Relaxed structures: P-3m1 Sb2Te(0001) on P4/mmm TaRu(101)

7 cells of Sb2Te(0001) on 8 of TaRu(101), with [1-100] along [1-2-1]; the film is strained by +2.1% and −4.0% in the plane and +1.8% along its normal. The learned potential PET-MAD placed the film on the substrate, for up to three pairs of terminations. DFT then relaxed up to 6 Å on each side of the interface, with the rest of the substrate held and the rest of the film rigid, and the same atoms of each slab alone.

The interface (48 Ru, 42 Sb, 48 Ta and 21 Te atoms), relaxed in r2SCAN+rVV10:
159
Lattice="6.0837 4.5458 0 -6.0837 13.6375 0 0 0 43.2" pbc="T T F"
Ta 0.001 3.039 6.947
Ta 3.042 3.039 6.947
Ta -3.041 7.585 6.947
Ta 0.001 7.585 6.947
Ta 3.042 7.585 6.947
Ta -3.041 12.13 6.947
Ta 0.001 12.13 6.947
Ta 0.001 16.676 6.947
Ru -1.518 5.316 7.157
Ru 1.524 5.316 7.157
Ru 4.566 5.316 7.157
Ru -1.518 9.862 7.157
Ru 1.524 9.862 7.157
Ru -4.56 14.408 7.157
Ru -1.518 14.408 7.157
Ru 1.524 14.408 7.157
Ta 0 0.764 9.197
Ru 1.519 3.041 9.211
Ta 0 5.31 9.197
Ta 3.042 5.31 9.197
Ru -1.523 7.587 9.211
Ru 1.519 7.587 9.211
Ru 4.561 7.587 9.211
Ta -3.042 9.856 9.197
Ta 0 9.856 9.197
Ta 3.042 9.856 9.197
Ru -4.565 12.133 9.211
Ru -1.523 12.133 9.211
Ru 1.519 12.133 9.211
Ta -3.042 14.402 9.197
Ta 0 14.402 9.197
Ru -1.523 16.678 9.211
Ta 0 2.985 11.477
Ta 3.042 2.985 11.477
Ru -1.521 5.258 11.477
Ru 1.521 5.258 11.477
Ru 4.563 5.258 11.477
Ta -3.042 7.531 11.477
Ta 0 7.531 11.477
Ta 3.042 7.531 11.477
Ru -1.521 9.804 11.477
Ru 1.521 9.804 11.477
Ta -3.042 12.077 11.477
Ta 0 12.077 11.477
Ru -4.563 14.35 11.477
Ru -1.521 14.35 11.477
Ru 1.521 14.35 11.477
Ta 0 16.623 11.477
Ru 1.538 2.904 13.585
Ru 1.506 7.437 13.643
Ru 4.576 7.506 13.596
Ru -4.577 12.006 13.566
Ru -1.552 11.97 13.598
Ru -1.517 16.519 13.584
Ta -0.009 0.597 13.818
Ta 0.129 5.097 13.823
Ta 3.108 5.142 13.815
Ta -3.095 9.483 13.763
Ta -0.255 9.537 13.774
Ta 2.989 9.583 13.771
Ru 1.482 11.658 13.844
Ta 0.116 14.12 13.767
Ta -3.019 14.21 13.812
Ru -1.525 7.116 13.896
Ta -3.113 11.447 15.826
Ta -0.042 2.442 15.94
Ta 2.99 2.438 15.923
Ta 3.032 6.992 15.942
Ta -0.056 16.002 15.854
Ru -1.537 4.797 16.017
Ta -0.11 11.525 15.99
Ru 4.545 4.637 16.113
Ru 1.499 4.665 16.112
Ta -3.069 7.064 16.085
Ta 0.037 7.069 16.107
Ru 1.489 9.316 16.064
Ru -4.593 13.699 16.052
Ru -1.559 9.173 16.219
Ru -1.576 13.696 16.158
Ru 1.451 13.71 16.153
Ru 1.496 2.204 18.024
Ru 4.547 7.068 18.021
Ru -4.628 11.482 18.025
Ru -1.546 16.058 18.026
Ru 1.539 6.794 18.099
Ru -1.572 11.501 18.105
Ru 1.433 11.515 18.098
Ru -1.56 6.842 18.184
Ta 6.04 4.602 18.252
Ta 3.037 9.242 18.293
Ta -3.094 13.704 18.318
Ta 2.996 4.615 18.382
Ta -0.03 4.706 18.396
Ta -3.096 9.349 18.407
Ta -0.075 13.748 18.446
Ta -0.043 9.287 18.581
Te 1.441 3.33 20.384
Te 4.661 5.681 20.431
Te 1.69 8.068 20.4
Te 0.193 11.525 20.453
Te -1.749 15.053 20.496
Te -1.918 8.232 20.583
Te -3.763 11.507 20.551
Sb -1.429 4.646 21.134
Sb 0.434 14.555 22.303
Sb 2.582 11.017 22.383
Sb 0.507 6.371 22.546
Sb 2.814 4.583 22.781
Sb -4.287 13.927 22.807
Sb -1.676 10.494 22.922
Te -0.111 16.869 24.21
Te -1.98 13.084 24.427
Te 1.408 2.659 24.609
Te 0.627 9.744 24.59
Te -3.646 9.143 24.716
Te 3.331 6.623 24.785
Te -1.152 5.855 24.855
Sb -0.49 1.218 26.62
Sb 1.248 5.114 26.62
Sb -1.359 8.361 26.62
Sb 2.986 9.011 26.62
Sb -3.967 11.608 26.62
Sb 0.379 12.258 26.62
Sb -2.229 15.505 26.62
Te -0.776 3.627 28.332
Te 3.57 4.276 28.332
Te 0.962 7.523 28.332
Te -1.645 10.77 28.332
Te 2.701 11.42 28.332
Te -4.252 14.017 28.332
Te 0.093 14.667 28.332
Sb 1.515 2.69 30.961
Sb -1.092 5.937 30.961
Sb 3.253 6.586 30.961
Sb -3.699 9.184 30.961
Sb 0.646 9.833 30.961
Sb -1.961 13.08 30.961
Sb -0.223 16.977 30.961
Sb -0.5 1.226 32.491
Sb 1.238 5.123 32.491
Sb -1.369 8.37 32.491
Sb 2.977 9.019 32.491
Sb -3.976 11.617 32.491
Sb 0.369 12.266 32.491
Sb -2.238 15.513 32.491
Sb -0.754 3.672 34.83
Sb 3.591 4.322 34.83
Sb 0.984 7.569 34.83
Sb -1.623 10.816 34.83
Sb 2.722 11.465 34.83
Sb -4.231 14.063 34.83
Sb 0.115 14.712 34.83
Sb 1.574 2.854 36.366
Sb -1.033 6.101 36.366
Sb 3.312 6.751 36.366
Sb -3.641 9.348 36.366
Sb 0.705 9.998 36.366
Sb -1.902 13.245 36.366
Sb -0.164 17.141 36.366

The strained slab of P-3m1 Sb2Te(0001) alone (42 Sb and 21 Te atoms), relaxed in r2SCAN+rVV10:
63
Lattice="6.0837 4.5458 0 -6.0837 13.6375 0 0 0 28.8" pbc="T T F"
Te 1.148 4.858 6.692
Te 5.493 5.509 6.693
Te -1.46 8.105 6.693
Te 2.886 8.754 6.693
Te -4.067 11.355 6.693
Te 0.278 12.003 6.694
Te -2.33 15.251 6.692
Sb -0.877 3.384 8.381
Sb 3.469 4.034 8.381
Sb 0.861 7.279 8.38
Sb -1.747 10.527 8.38
Sb 2.599 11.176 8.38
Sb -4.354 13.776 8.38
Sb -0.009 14.425 8.379
Te 1.466 2.584 10.367
Te -1.142 5.831 10.366
Te 3.204 6.48 10.367
Te -3.749 9.077 10.366
Te 0.596 9.727 10.366
Te -2.01 12.974 10.366
Te -0.272 16.87 10.367
Sb 1.204 5.049 12.34
Sb 5.549 5.698 12.34
Sb -1.404 8.296 12.34
Sb 2.942 8.945 12.34
Sb -4.011 11.543 12.34
Sb 0.335 12.192 12.34
Sb -2.273 15.439 12.34
Te -0.82 3.561 14.052
Te 3.526 4.211 14.052
Te 0.918 7.458 14.052
Te -1.689 10.705 14.052
Te 2.656 11.354 14.052
Te -4.296 13.952 14.052
Te 0.049 14.601 14.052
Sb 1.471 2.624 16.681
Sb -1.136 5.872 16.681
Sb 3.209 6.521 16.681
Sb -3.743 9.118 16.681
Sb 0.602 9.768 16.681
Sb -2.005 13.015 16.681
Sb -0.267 16.911 16.681
Sb 1.194 5.057 18.211
Sb 5.54 5.707 18.211
Sb -1.413 8.304 18.211
Sb 2.933 8.954 18.211
Sb -4.02 11.551 18.211
Sb 0.325 12.201 18.211
Sb -2.282 15.448 18.211
Sb -0.798 3.607 20.55
Sb 3.547 4.256 20.55
Sb 0.94 7.503 20.55
Sb -1.668 10.75 20.55
Sb 2.678 11.4 20.55
Sb -4.275 13.997 20.55
Sb 0.071 14.647 20.55
Sb 1.53 2.789 22.086
Sb -1.077 6.036 22.086
Sb 3.268 6.685 22.086
Sb -3.685 9.283 22.086
Sb 0.661 9.932 22.086
Sb -1.946 13.179 22.086
Sb -0.208 17.076 22.086

The interface (48 Ru, 42 Sb, 48 Ta and 21 Te atoms), relaxed in r2SCAN+rVV10:
159
Lattice="6.0837 4.5458 0 -6.0837 13.6375 0 0 0 43.2" pbc="T T F"
Ta 0.001 3.039 7.126
Ta 3.042 3.039 7.126
Ta -3.041 7.585 7.126
Ta 0.001 7.585 7.126
Ta 3.042 7.585 7.126
Ta -3.041 12.13 7.126
Ta 0.001 12.13 7.126
Ta 0.001 16.676 7.126
Ru -1.518 5.316 7.337
Ru 1.524 5.316 7.337
Ru 4.566 5.316 7.337
Ru -1.518 9.862 7.337
Ru 1.524 9.862 7.337
Ru -4.56 14.408 7.337
Ru -1.518 14.408 7.337
Ru 1.524 14.408 7.337
Ta 0 0.764 9.377
Ru 1.519 3.041 9.39
Ta 0 5.31 9.377
Ta 3.042 5.31 9.377
Ru -1.523 7.587 9.39
Ru 1.519 7.587 9.39
Ru 4.561 7.587 9.39
Ta -3.042 9.856 9.377
Ta 0 9.856 9.377
Ta 3.042 9.856 9.377
Ru -4.565 12.133 9.39
Ru -1.523 12.133 9.39
Ru 1.519 12.133 9.39
Ta -3.042 14.402 9.377
Ta 0 14.402 9.377
Ru -1.523 16.678 9.39
Ta 0 2.985 11.656
Ta 3.042 2.985 11.656
Ru -1.521 5.258 11.656
Ru 1.521 5.258 11.656
Ru 4.563 5.258 11.656
Ta -3.042 7.531 11.656
Ta 0 7.531 11.656
Ta 3.042 7.531 11.656
Ru -1.521 9.804 11.656
Ru 1.521 9.804 11.656
Ta -3.042 12.077 11.656
Ta 0 12.077 11.656
Ru -4.563 14.35 11.656
Ru -1.521 14.35 11.656
Ru 1.521 14.35 11.656
Ta 0 16.623 11.656
Ru 1.544 2.965 13.775
Ru 4.568 7.46 13.799
Ru -4.564 11.965 13.786
Ru -1.541 12.036 13.762
Ru 1.491 12.005 13.774
Ru -1.503 16.532 13.783
Ta -0.032 5.053 13.926
Ta -0.033 9.511 13.935
Ta 2.809 9.55 13.936
Ta 0.053 0.595 14.022
Ta 3.189 5.098 13.983
Ru -1.545 7.136 14.008
Ru 1.532 7.139 14.043
Ta -2.914 9.61 13.952
Ta -3.09 14.233 14.017
Ta 0.007 14.223 13.992
Ta -0.093 11.465 16.008
Ta 0.045 2.446 16.084
Ta 3.017 2.428 16.079
Ta -3.101 11.487 16.096
Ta 2.928 11.519 16.127
Ta -0.061 16.094 16.109
Ru -1.532 4.764 16.211
Ru 1.528 4.793 16.187
Ta 0.009 7.04 16.243
Ta 3.144 7.031 16.226
Ru -1.555 9.153 16.318
Ru -1.559 13.698 16.337
Ru 1.482 13.737 16.284
Ru 4.593 4.671 16.354
Ru 1.519 9.165 16.355
Ru -4.585 13.711 16.39
Ru 1.514 2.455 18.267
Ru -1.567 6.917 18.271
Ru 4.596 7.062 18.308
Ru -1.584 11.417 18.331
Ru 1.443 11.461 18.251
Ru -1.515 16.03 18.304
Ta 2.989 4.614 18.414
Ru 1.542 6.927 18.358
Ru -4.586 11.477 18.358
Ta -0.023 4.698 18.458
Ta -3.065 9.143 18.516
Ta -0.015 9.271 18.511
Ta -3.047 13.774 18.506
Ta -0.001 13.779 18.453
Ta -0.019 0.183 18.613
Ta 3.039 9.263 18.612
Sb -3.049 7.077 20.548
Sb -0.199 15.957 20.596
Sb 3.893 5.79 20.702
Sb -3.199 10.932 20.67
Sb 2.097 1.664 20.795
Sb -0.615 12.377 20.761
Sb 1.055 8.366 20.922
Sb -0.407 4.715 21.247
Sb 0.025 0.185 22.162
Sb 3.457 7.878 22.575
Sb 1.015 10.934 22.631
Sb 1.894 3.951 22.69
Sb -0.899 7.111 22.661
Sb -1.758 14.328 22.664
Sb -0.202 2.47 24.716
Sb 0.571 13.455 24.731
Sb 1.479 6.302 24.77
Sb -1.108 9.594 24.776
Sb 3.233 10.246 24.816
Sb -3.699 12.841 24.751
Sb -1.978 16.697 24.83
Sb 2.066 1.611 26.337
Sb -0.541 4.858 26.337
Sb 3.804 5.507 26.337
Sb -3.149 8.105 26.337
Sb 1.197 8.754 26.337
Sb -1.41 12.001 26.337
Sb 0.328 15.898 26.337
Te 0.013 0.024 28.967
Te 1.751 3.92 28.967
Te -0.856 7.167 28.967
Te 3.489 7.816 28.967
Te -3.464 10.414 28.967
Te 0.882 11.064 28.967
Te -1.725 14.311 28.967
Sb -0.273 2.43 30.679
Sb 4.073 3.079 30.679
Sb 1.465 6.326 30.679
Sb -1.142 9.573 30.679
Sb 3.203 10.223 30.679
Sb -3.749 12.82 30.679
Sb 0.596 13.47 30.679
Te 2.076 1.657 32.624
Te -0.532 4.904 32.624
Te 3.814 5.553 32.624
Te -3.139 8.151 32.624
Te 1.207 8.8 32.624
Te -1.401 12.047 32.624
Te 0.338 15.944 32.624
Sb 0.079 0.207 34.607
Sb 1.817 4.103 34.607
Sb -0.791 7.35 34.607
Sb 3.555 8 34.607
Sb -3.398 10.597 34.607
Sb 0.948 11.247 34.607
Sb -1.66 14.494 34.607
Te -0.204 2.634 36.298
Te 4.141 3.283 36.298
Te 1.534 6.53 36.298
Te -1.073 9.777 36.298
Te 3.272 10.427 36.298
Te -3.68 13.024 36.298
Te 0.665 13.674 36.298

The strained slab of P-3m1 Sb2Te(0001) alone (42 Sb and 21 Te atoms), relaxed in r2SCAN+rVV10:
63
Lattice="6.0837 4.5458 0 -6.0837 13.6375 0 0 0 28.8" pbc="T T F"
Sb -0.397 4.632 6.702
Sb 3.949 5.281 6.701
Sb -3.005 7.882 6.701
Sb 1.341 8.53 6.703
Sb -1.267 11.779 6.701
Sb -3.873 15.024 6.7
Sb 0.472 15.675 6.699
Sb 1.92 3.798 8.235
Sb -0.689 7.045 8.235
Sb 3.658 7.693 8.235
Sb -3.296 10.295 8.234
Sb 1.049 10.944 8.234
Sb -5.901 13.54 8.235
Sb -1.557 14.191 8.235
Sb -0.071 2.361 10.592
Sb 1.667 6.258 10.592
Sb -0.94 9.505 10.592
Sb 3.405 10.154 10.592
Sb -3.547 12.752 10.592
Sb 0.799 13.402 10.592
Sb -1.809 16.649 10.592
Sb -0.358 4.779 12.125
Sb 3.987 5.428 12.125
Sb -2.966 8.026 12.125
Sb 1.38 8.676 12.125
Sb -1.227 11.923 12.125
Sb -3.835 15.17 12.125
Sb 0.511 15.819 12.125
Te 1.934 3.842 14.755
Te -0.673 7.089 14.755
Te 3.672 7.738 14.755
Te -3.28 10.336 14.755
Te 1.065 10.985 14.755
Te -5.888 13.583 14.755
Te -1.542 14.232 14.755
Sb -0.09 2.351 16.467
Sb 1.648 6.248 16.467
Sb -0.959 9.495 16.467
Sb 3.387 10.144 16.467
Sb -3.566 12.742 16.467
Sb 0.779 13.391 16.467
Sb -1.828 16.638 16.467
Te -0.348 4.825 18.412
Te 3.997 5.475 18.412
Te -2.956 8.072 18.412
Te 1.39 8.722 18.412
Te -1.218 11.969 18.412
Te -3.825 15.216 18.412
Te 0.521 15.865 18.412
Sb 2 4.025 20.395
Sb -0.608 7.272 20.395
Sb 3.738 7.921 20.395
Sb -3.215 10.519 20.395
Sb 1.131 11.168 20.395
Sb -5.822 13.766 20.395
Sb -1.477 14.415 20.395
Te -0.021 2.555 22.086
Te 1.717 6.452 22.086
Te -0.89 9.699 22.086
Te 3.455 10.348 22.086
Te -3.497 12.946 22.086
Te 0.848 13.595 22.086
Te -1.759 16.842 22.086
